Relaxed structures: Na2LiSbO4

Biaxial strain was applied to Na2LiSbO4 in the (0001) plane. Positive strain is tensile. Indices refer to the conventional cell of the ordered crystal (P-6m2). The atoms and the rest of the lattice relaxed, so that the only stress is the imposed one.

Na2LiSbO4 (P-6m2), relaxed in PBEsol (VASP):
{"group": "P-6m2", "cell": {"a": 3.602, "c": 9.233}, "sites": [["Li", "1b", 0, 0, 0.5], ["Na", "2h", "1/3", "2/3", 0.3188], ["O", "1c", "1/3", "2/3", 0], ["O", "1f", "2/3", "1/3", 0.5], ["O", "2g", 0, 0, 0.2026], ["Sb", "1a", 0, 0, 0]]}

Na2LiSbO4 (P-6m2), -1% biaxial strain in the (0001) plane, relaxed in PBEsol (VASP):
{"group": "P-6m2", "cell": {"a": 3.566, "c": 9.312}, "sites": [["Li", "1b", 0, 0, 0.5], ["Na", "2h", "1/3", "2/3", 0.3193], ["O", "1c", "1/3", "2/3", 0], ["O", "1f", "2/3", "1/3", 0.5], ["O", "2g", 0, 0, 0.2008], ["Sb", "1a", 0, 0, 0]]}

Na2LiSbO4 (P-6m2), -0.5% biaxial strain in the (0001) plane, relaxed in PBEsol (VASP):
{"group": "P-6m2", "cell": {"a": 3.584, "c": 9.272}, "sites": [["Li", "1b", 0, 0, 0.5], ["Na", "2h", "1/3", "2/3", 0.3191], ["O", "1c", "1/3", "2/3", 0], ["O", "1f", "2/3", "1/3", 0.5], ["O", "2g", 0, 0, 0.2017], ["Sb", "1a", 0, 0, 0]]}

Na2LiSbO4 (P-6m2), +0.5% biaxial strain in the (0001) plane, relaxed in PBEsol (VASP):
{"group": "P-6m2", "cell": {"a": 3.62, "c": 9.193}, "sites": [["Li", "1b", 0, 0, 0.5], ["Na", "2h", "1/3", "2/3", 0.3186], ["O", "1c", "1/3", "2/3", 0], ["O", "1f", "2/3", "1/3", 0.5], ["O", "2g", 0, 0, 0.2036], ["Sb", "1a", 0, 0, 0]]}

Na2LiSbO4 (P-6m2), +1% biaxial strain in the (0001) plane, relaxed in PBEsol (VASP):
{"group": "P-6m2", "cell": {"a": 3.638, "c": 9.151}, "sites": [["Li", "1b", 0, 0, 0.5], ["Na", "2h", "1/3", "2/3", 0.3183], ["O", "1c", "1/3", "2/3", 0], ["O", "1f", "2/3", "1/3", 0.5], ["O", "2g", 0, 0, 0.2046], ["Sb", "1a", 0, 0, 0]]}

Na2LiSbO4 (P-6m2), +1% biaxial strain in the (0001) plane, other dimensions held, relaxed in PBEsol (VASP):
{"group": "P-6m2", "cell": {"a": 3.638, "c": 9.234}, "sites": [["Li", "1b", 0, 0, 0.5], ["Na", "2h", "1/3", "2/3", 0.3175], ["O", "1c", "1/3", "2/3", 0], ["O", "1f", "2/3", "1/3", 0.5], ["O", "2g", 0, 0, 0.2028], ["Sb", "1a", 0, 0, 0]]}
